Relaxed structures: amorphous Si43Al37Ca20 oxide

A learned potential made each cell by melting and quenching, and DFT then relaxed it at 0 K.

A cell of the glass, with its volume free (Al14Ca8O61Si16), relaxed in r2SCAN+rVV10:
99
Lattice="10.9303 0 0 0 10.9303 0 0 0 10.9303" pbc="T T T"
Si 2.531 7.542 0.027
Ca 10.03 1.917 0.051
O 8.962 5.197 0.119
O 7.765 8.969 0.23
O 1.485 1.282 0.319
Ca 1.902 4.437 0.294
O 3.458 6.226 0.493
O 6.767 1.351 0.694
O 6.082 3.933 0.697
Al 7.975 10.589 0.796
O 2.203 8.451 1.282
O 9.385 0.355 1.643
Si 6.819 2.76 1.585
O 10.751 3.879 1.556
Si 9.214 4.645 1.567
O 8.381 3.208 1.711
O 5.728 6.757 1.787
Al 2.031 1.046 1.932
Si 4.265 6.19 1.94
O 3.959 4.658 2.434
O 3.614 1.692 2.473
O 7.215 10.336 2.558
O 9.094 5.695 2.741
O 0.905 1.934 2.935
Al 2.827 8.735 2.946
O 2.255 10.556 2.9
O 6.085 2.823 3.017
O 3.298 6.93 3.041
O 4.511 9.532 2.951
Al 4.389 3.122 3.126
Si 0.422 3.454 3.066
Al 8.798 0.024 3.253
O 1.488 4.612 3.329
Si 5.997 9.909 3.562
Al 3.752 0.308 3.74
Ca 7.094 6.512 3.66
O 8.329 1.412 4.207
O 10.147 3.478 4.171
Al 3.118 5.408 4.189
O 5.443 0.356 4.286
O 9.769 9.956 4.253
O 6.672 8.738 4.458
O 3.599 3.532 4.688
Ca 10.573 5.778 4.655
O 2.303 8.857 4.664
Ca 0.806 0.34 4.775
O 4.881 5.806 4.815
Si 9.321 2.34 5.102
O 2.941 1.123 5.169
O 8.399 5.748 5.375
O 2.052 6.071 5.391
O 10.912 7.706 5.555
Al 9.912 9.177 5.789
O 10.351 1.53 5.947
Ca 6.364 1.652 5.933
Si 2.983 2.586 5.9
Si 1.369 8.509 5.908
O 8.198 3.149 5.979
Al 6.92 8.744 6.242
Si 5.318 5.919 6.392
Si 7.965 4.708 6.501
O 0.549 9.837 6.453
O 1.666 3.191 6.587
O 6.335 10.383 6.569
O 6.343 4.659 6.72
O 6.126 7.279 6.665
O 8.572 8.882 6.799
Al 2.46 6.249 7.037
O 4.134 2.54 7.091
O 2.208 8.047 7.283
O 4.055 5.766 7.389
O 8.814 4.832 7.85
O 1.015 5.641 7.829
O 4.085 10.168 7.853
Si 5.657 10.368 8.059
Al 1.06 3.575 8.249
Al 2.808 9.274 8.521
O 6.045 0.946 8.597
Si 3.848 2.848 8.692
O 6.4 9.191 8.854
O 0.686 1.946 8.957
O 2.632 3.864 9.071
Ca 8.714 9.175 9.121
Si 0.252 6.016 9.226
O 9.815 6.874 9.175
O 5.126 3.551 9.305
O 1.645 10.346 9.274
O 3.342 1.471 9.408
Al 8.592 5.551 9.402
Si 1.794 0.968 9.638
O 7.629 3.114 9.683
O 0.127 4.425 9.658
O 6.808 5.673 9.653
Al 7.163 1.433 9.81
O 3.405 8.224 9.802
O 8.535 0.392 10.049
Si 6.41 4.144 10.039
O 1.256 6.689 10.342
Ca 6.017 7.77 10.57

A cell of the glass, with its volume free (Al14Ca7O62Si17), relaxed in r2SCAN+rVV10:
100
Lattice="10.9824 0 0 0 10.9824 0 0 0 10.9824" pbc="T T T"
O 6.095 5.691 0.004
Si 4.149 2.834 0.191
O 0.716 1.307 0.287
Si 5.364 7.118 0.273
Ca 0.408 4.096 0.607
O 3.486 1.467 0.72
O 6.601 8.111 0.664
Si 3.292 10.864 0.724
O 4.546 9.907 0.836
O 7.303 10.457 0.906
O 7.57 2.622 1.034
Al 10.451 7.104 1.311
O 4.236 6.77 1.402
O 4.631 3.758 1.456
Al 7.376 0.997 1.767
O 9.247 8.418 1.8
Al 7.576 8.952 1.808
O 9.72 5.627 1.887
Al 0.406 1.07 1.987
O 10.526 2.581 2.233
Al 3.825 5.176 2.163
O 2.553 10.594 2.165
O 2.078 5.201 2.276
O 0.526 8.017 2.435
O 10.682 10.553 2.409
O 5.829 1.231 2.524
Ca 2.787 8.302 2.566
Ca 6.429 3.625 2.891
Si 10.356 9.096 2.929
O 8.48 1.152 3.108
O 6.784 8.779 3.282
Si 9.328 5.325 3.438
O 1.439 1.412 3.451
Si 9.46 2.37 3.468
O 8.667 3.804 3.468
Si 2.583 0.262 3.704
O 4.664 5.152 3.749
Al 1.417 5.45 3.867
Si 5.44 1.03 4.08
O 3.823 1.206 4.102
O 8.079 6.103 4.071
O 10.689 5.548 4.279
O 2.13 7.058 4.424
O 9.766 8.943 4.403
O 2.215 9.947 4.541
O 4.576 8.184 4.605
Si 6.045 9.034 4.659
O 6.317 2.179 4.793
O 10.266 2.248 4.847
O 5.624 10.583 4.76
Al 1.018 2.437 4.894
O 1.718 4.037 4.874
Si 4.796 5.263 5.387
Si 3.266 7.617 5.466
Al 7.698 5.826 5.765
O 6.017 6.238 5.855
Al 8.864 8.701 5.888
O 7.08 8.825 5.889
O 4.897 3.864 6.089
O 3.588 6.111 6.126
O 1.723 1.401 6.167
Al 6.357 2.99 6.359
O 7.734 4.163 6.426
O 8.804 7.01 6.546
Ca 1.474 10.043 6.651
Ca 1.132 5.142 6.776
O 3.08 8.493 6.776
O 9.902 9.605 7.069
O 0.321 3.148 7.433
Si 1.643 2.238 7.575
O 6.241 1.867 7.662
O 2.837 3.272 7.808
Ca 5.044 7.431 7.783
Ca 9.297 3.58 8.037
Al 8.836 6.822 8.314
O 10.256 5.777 8.439
O 0.625 8.27 8.505
O 7.176 6.342 8.608
Si 10.259 9.191 8.62
O 1.554 1.031 8.682
O 2.073 5.784 8.741
O 4.918 5.127 8.762
Al 3.261 4.517 8.937
Si 6.244 1.339 9.168
O 9.059 8.299 9.221
Al 0.653 6.659 9.252
O 5.844 10.778 9.418
Si 6.379 5.218 9.458
O 7.401 3.988 9.596
O 10.682 10.457 9.565
O 7.809 1.525 9.69
Si 1.007 0.317 10.039
O 4.963 8.021 9.959
O 5.293 2.346 10.118
O 9.705 3.29 10.345
O 2.996 3.765 10.505
Si 8.19 2.866 10.55
O 2.251 10.354 10.552
Al 5.907 9.648 10.743
O 0.332 6.545 10.939

A cell of the glass, with its volume free (Al14Ca8O61Si16), relaxed in r2SCAN+rVV10:
99
Lattice="10.7496 0 0 0 10.7496 0 0 0 10.7496" pbc="T T T"
O 1.84 2.499 0.184
Si 9.095 0.754 0.385
Al 0.227 6.684 0.713
O 3.903 1.079 0.846
O 8.456 2.181 0.775
Al 5.354 7.895 0.774
Al 2.236 4.213 0.968
O 0.73 5.015 0.992
O 5.906 6.133 0.965
O 1.935 7.427 1.043
Ca 9.342 4.204 1.093
Ca 6.29 1.598 1.274
O 5.601 9.622 1.278
Si 2.484 1.704 1.477
O 9.822 10.721 1.569
O 5.507 3.758 1.78
O 3.276 5.422 1.924
O 10.306 7.396 2.126
O 1.579 0.629 2.188
Si 6.285 5.149 2.244
Si 2.951 6.999 2.23
O 2.849 3.042 2.336
O 4.349 7.815 2.287
O 7.835 5.214 2.527
Al 0.037 0.294 2.989
Al 5.079 9.676 3.008
Al 4.08 4.197 3.086
O 5.501 0.659 3.3
O 9.775 3.56 3.285
O 7.277 2.374 3.43
O 5.359 5.477 3.547
Si 10.377 7.82 3.638
O 2.341 7.149 3.683
Si 8.847 2.476 3.941
O 0.366 9.338 3.891
O 9.442 0.979 4.018
O 3.605 9.707 3.954
O 8.789 7.929 4.052
O 6.275 8.859 4.125
Si 5.949 1.853 4.231
O 4.81 3.001 4.34
O 2.902 4.668 4.575
Ca 8.792 5.373 4.552
Al 2.074 10.042 4.571
O 1.169 0.846 4.718
O 0.081 6.593 4.666
Ca 4.691 7.201 4.823
Al 1.774 6.034 4.928
Si 7.489 8.237 4.98
O 8.478 3.1 5.472
Al 3.788 3.637 5.693
O 6.974 6.905 5.737
O 6.347 1.531 5.822
Ca 10.115 10.587 5.888
Al 1.364 2.092 6.031
O 8.19 9.191 6.138
O 0.683 3.797 6.152
O 2.61 6.852 6.238
O 3.1 2.145 6.256
O 2.102 9.545 6.266
Si 7.6 2.331 6.618
O 4.794 4.59 6.73
O 4.527 8.523 6.881
Si 2.912 8.276 6.95
Ca 4.43 0.548 7.258
O 0.512 1.241 7.324
O 8.526 1.249 7.334
O 6.979 3.404 7.628
Si 8.6 8.988 7.731
Si 0.466 4.205 7.754
O 0.074 5.802 7.923
O 10.021 9.628 7.875
Si 5.5 3.963 8.045
Ca 6.113 7.22 8.017
Al 9.903 1.739 8.337
O 8.775 7.434 8.256
O 9.954 3.452 8.441
O 1.86 3.769 8.413
O 7.263 9.623 8.393
O 2.412 8.35 8.455
O 4.65 2.719 8.623
Ca 1.075 10.265 8.905
O 2.986 0.94 9.117
O 5.723 5.185 9.091
Si 10.061 6.705 9.051
Al 2.961 2.843 9.377
O 5.246 10.592 9.589
O 10.059 0.848 9.826
O 0.487 7.622 9.854
Si 6.656 9.749 9.943
Al 2.471 7.933 10.145
O 6.469 8.171 10.159
Si 3.769 0.083 10.29
O 4.073 7.131 10.33
O 3.478 4.266 10.428
O 9.514 6.035 10.408
Al 4.719 5.472 10.519
O 2.805 9.618 10.624
O 7.695 10.687 10.729

A cell of the glass, with its volume free (Al14Ca7O60Si16), relaxed in r2SCAN+rVV10:
97
Lattice="10.8816 0 0 0 10.8816 0 0 0 10.8816" pbc="T T T"
O 9.862 2.544 0.027
Si 0.323 5.357 -0.001
Si 10.236 9.458 0.106
Ca 3.373 3.602 0.461
O 4.802 1.669 0.553
O 7.407 2.671 0.858
O 9.778 10.812 0.87
O 0.357 8.707 1.244
Al 10.805 1.301 1.285
O 5.578 6.221 1.471
O 10.809 5.205 1.601
Al 5.997 2.19 1.704
O 3.243 5.288 2.148
O 5.154 3.616 2.269
O 0.917 0.251 2.454
O 10.769 2.594 2.504
Si 4.819 5.221 2.521
Ca 1.552 6.628 2.585
Si 0.546 9.576 2.588
Si 10.456 4.138 2.815
O 5.732 0.985 2.963
O 7.527 9.895 3.281
O 1.776 8.861 3.405
O 10.119 9.314 3.499
O 9.064 4.358 3.559
O 0.745 4.732 3.829
Si 6.166 10.583 3.82
O 2.475 2.691 4.101
O 5.212 5.367 4.083
O 4.997 9.504 4.171
Si 8.839 9.907 4.255
Ca 4.714 2.88 4.509
Ca 0.854 1.043 4.566
O 9.204 0.553 4.715
Si 1.709 3.883 4.815
O 6.949 2.702 4.975
Al 8.122 3.979 4.966
Si 1.682 8.473 5.045
O 0.653 7.271 5.094
O 6.526 0.258 5.339
O 3.207 7.99 5.353
O 2.612 4.951 5.607
Al 5.887 5.831 5.647
Si 4.662 8.65 5.55
O 8.541 8.98 5.562
O 7.579 5.42 5.738
Al 7.986 1.412 5.774
O 0.688 3.077 5.852
O 5.692 7.51 5.948
O 1.397 9.849 5.885
O 9.061 2.881 6.145
O 3.912 1.467 6.233
Ca 9.601 6.902 6.187
Al 5.25 0.444 6.548
O 4.881 4.835 6.817
O 4.693 9.703 6.822
Si 10.394 3.339 6.967
Si 3.233 4.874 7.124
Al 8.883 9.641 7.156
O 8.455 0.453 7.279
O 10.078 4.874 7.354
O 10.378 8.92 7.516
O 6.268 1.282 7.7
Al 2.961 1.739 7.68
O 2.759 3.458 7.74
Al 1.11 9.592 7.707
O 2.769 6.018 8.105
O 1.849 0.419 8.16
O 10.771 2.491 8.26
O 8.33 6.729 8.255
O 7.579 9.456 8.439
Ca 5.711 3.499 8.539
O 2.315 8.604 8.542
Si 7.253 0.279 8.621
Al 8.92 5.169 8.708
Ca 4.661 8.819 8.974
O 4.036 1.768 9.096
O 7.967 3.708 9.248
Al 2.388 7.084 9.421
Al 7.875 7.916 9.443
O 5.861 10.722 9.649
O 8.053 1.123 9.727
O 0.408 9.886 9.812
Al 1.817 0.007 9.922
Al 0.398 2.685 9.878
O 6.33 7.332 10.035
O 9.839 5.352 10.119
Si 4.581 0.694 10.194
O 5.003 4.83 10.19
Si 8.302 2.559 10.421
O 3.868 7.212 10.396
O 3.437 10.449 10.413
O 1.265 4.077 10.464
O 9.067 8.482 10.548
Si 5.219 6.349 10.741
O 1.252 6.64 10.681
O 1.261 1.441 10.819

A cell of the glass, with its volume free (Al14Ca8O61Si16), relaxed in r2SCAN+rVV10:
99
Lattice="11.0472 0 0 0 11.0472 0 0 0 11.0472" pbc="T T T"
O 2.583 1.054 0.036
Si 7.579 1.728 0.071
O 6.758 3.128 0.213
Si 1.223 8.225 0.216
Si 10.479 2.307 0.261
O 1.799 9.723 0.334
O 2.441 7.2 0.549
O 5.551 5.348 0.659
O 6.919 0.518 0.92
O 8.967 2.074 0.911
Al 2.072 5.529 0.876
Si 5.319 0.101 1.118
O 11.005 8.044 1.241
O 9.087 6.011 1.321
O 0.318 2.382 1.59
O 0.613 5.575 1.845
O 4.583 1.327 1.894
O 3.179 4.602 1.896
Si 10.413 6.644 1.88
Ca 1.643 0.482 2.024
O 5.196 9.745 1.97
Ca 8.341 4.198 2.241
Al 4.764 5.495 2.181
Al 3.8 2.817 2.363
O 10.852 10.545 2.74
O 4.933 7.108 2.84
O 5.174 3.842 2.946
Ca 9.008 0.641 3.236
Ca 0.848 3.802 3.224
Si 5.274 8.666 3.175
O 7.354 2.229 3.337
O 2.547 2.333 3.449
O 10.25 7.262 3.416
Al 10.719 9.066 3.61
O 6.775 8.862 3.776
Si 6.272 3.175 4.007
O 9.892 4.648 4.021
O 7.057 4.552 4.335
O 4.331 9.263 4.366
O 9.179 9.47 4.462
O 1.084 8.735 4.601
Al 9.736 6.263 4.845
Si 7.884 8.632 4.909
O 10.019 1.957 4.983
O 8.055 6.985 4.982
O 5.293 2.559 5.162
Al 10.049 3.741 5.647
O 0.826 4.02 5.615
Ca 2.68 2.325 5.67
Al 7.406 5.465 5.745
Si 4.413 10.054 5.763
O 3.059 10.918 5.943
O 5.603 0.104 5.959
Si 0.963 7.996 6.019
O 10.584 7.183 6.112
O 9.044 5.089 6.301
O 2.049 6.841 6.422
O 7.446 9.079 6.402
Si 10.367 1.352 6.471
Si 5.611 1.647 6.512
O 0.871 0.995 6.581
Al 1.632 5.139 6.706
O 6.058 5.302 6.795
O 4.481 8.94 6.939
O 7.043 2.055 7.064
Al 1.824 10.661 7.111
O 3.107 4.378 7.209
O 0.962 9.156 7.18
O 9.43 0.326 7.313
O 9.842 2.729 7.297
O 4.333 1.952 7.469
Al 8.44 1.688 7.987
O 7.527 7.003 7.991
Si 7.63 8.668 7.96
O 0.581 5.278 8.127
Si 6.239 6.008 8.21
Ca 9.9 6.682 8.338
Al 3.589 3.248 8.441
Si 4.848 8.618 8.485
O 4.953 6.95 8.604
O 9.04 8.841 8.635
O 6.33 9.214 8.774
O 2.001 10.97 8.837
O 1.869 2.759 8.856
Ca 2.51 6.799 9.011
Ca 10.736 9.999 9.157
Al 0.845 4.129 9.401
O 6.707 5.014 9.385
O 3.58 8.933 9.391
O 8.016 1.419 9.621
Al 1.548 1.339 9.785
O 4.55 3.645 9.814
O 0.621 7.92 9.774
O 10.917 1.072 10.299
O 2.022 4.968 10.322
Al 3.104 10.445 10.344
O 10.533 3.618 10.36
Si 5.822 4.275 10.545
O 4.772 10.808 10.713

A cell of the glass, with its volume free (Al14Ca8O63Si17), relaxed in r2SCAN+rVV10:
102
Lattice="11.3089 0 0 0 11.3089 0 0 0 11.3089" pbc="T T T"
O 7.321 3.14 0.079
Si 7.992 1.675 0.299
Si 8.284 8.332 0.301
O 0.236 3.36 0.434
O 3.845 11.201 0.625
O 1.07 10.323 0.71
Ca 10.123 11.026 0.925
Ca 3.704 2.075 1.036
O 7.948 9.716 1.086
O 6.767 0.952 1.228
Ca 10.779 6.799 1.176
O 8.527 7.04 1.201
O 9.303 1.882 1.288
Ca 7.528 5.037 1.683
Al 2.556 10.627 1.67
Al 10.528 3.084 1.806
Al 6.669 10.555 1.944
O 10.029 4.766 2.324
O 2.178 0.865 2.393
O 2.811 9.17 2.519
O 5.32 9.832 2.623
Al 6.789 1.793 2.863
O 5.107 2.227 2.863
O 0.163 2.42 3.073
O 2.783 3.197 3.182
O 7.675 3.228 3.191
O 10.011 10.891 3.214
O 4.729 7.391 3.345
O 7.358 0.163 3.414
Si 1.65 2.004 3.436
Si 4.19 8.915 3.369
O 9.927 6.975 3.678
O 4.983 4.684 3.795
Si 4.303 3.24 3.897
Si 10.329 5.37 3.864
O 8.272 9.063 3.878
Si 8.647 10.645 4.028
O 0.622 5.24 4.106
Al 4.622 6.214 4.593
Si 9.152 7.992 4.739
Al 8.273 3.427 4.849
O 1.704 1.356 4.929
O 9.296 4.806 4.91
O 3.835 9.353 4.875
Ca 0.099 10.914 5.063
O 9.313 2.115 5.254
O 4.182 2.559 5.327
O 3.027 6.032 5.304
Si 1.491 5.524 5.509
O 10.304 8.774 5.546
O 8.737 10.968 5.603
O 8.124 7.285 5.746
O 6.904 3.277 5.906
Al 3.047 1.519 6.082
O 5.624 6.551 6.052
O 0.647 6.693 6.196
Si 9.205 1.024 6.405
O 1.581 4.193 6.404
Al 3.035 9.61 6.376
O 1.245 9.589 6.57
Al 0.172 8.218 6.717
Si 6.869 7.346 6.765
O 3.223 11.28 6.798
O 10.627 0.66 7.022
O 6.374 8.801 7.331
O 7.921 1.346 7.415
Si 6.831 2.627 7.357
Ca 3.898 6.214 7.648
O 3.556 8.499 7.606
O 2.639 2.195 7.726
O 5.373 1.974 7.77
Ca 1.187 0.33 8.104
Al 1.924 4.087 8.125
O 7.36 6.56 8.144
O 9.017 9.532 8.414
O 7.172 3.638 8.519
O 11.071 7.888 8.51
Al 4.997 8.837 8.468
Si 4.051 2.494 8.577
O 1.922 5.848 8.551
O 3.776 4.076 8.691
Ca 7.352 10.82 8.742
O 0.686 3.457 9.182
O 5.149 7.256 9.328
Si 10.169 9.053 9.312
O 5.237 10.283 9.417
Al 0.92 6.822 9.491
Si 6.686 6.835 9.607
O 11.284 10.219 9.694
O 2.454 10.511 9.718
O 4.007 1.654 9.979
Al 7.829 4.121 9.989
O 9.528 4.045 10.146
Al 4.005 11.18 10.21
Si 11.12 4.103 10.364
O 7.276 8.169 10.367
O 8.399 0.635 10.488
Si 1.323 9.712 10.537
O 7.008 5.578 10.57
O 0.084 5.74 10.603
O 1.41 8.111 10.593
O 9.8 8.591 10.901
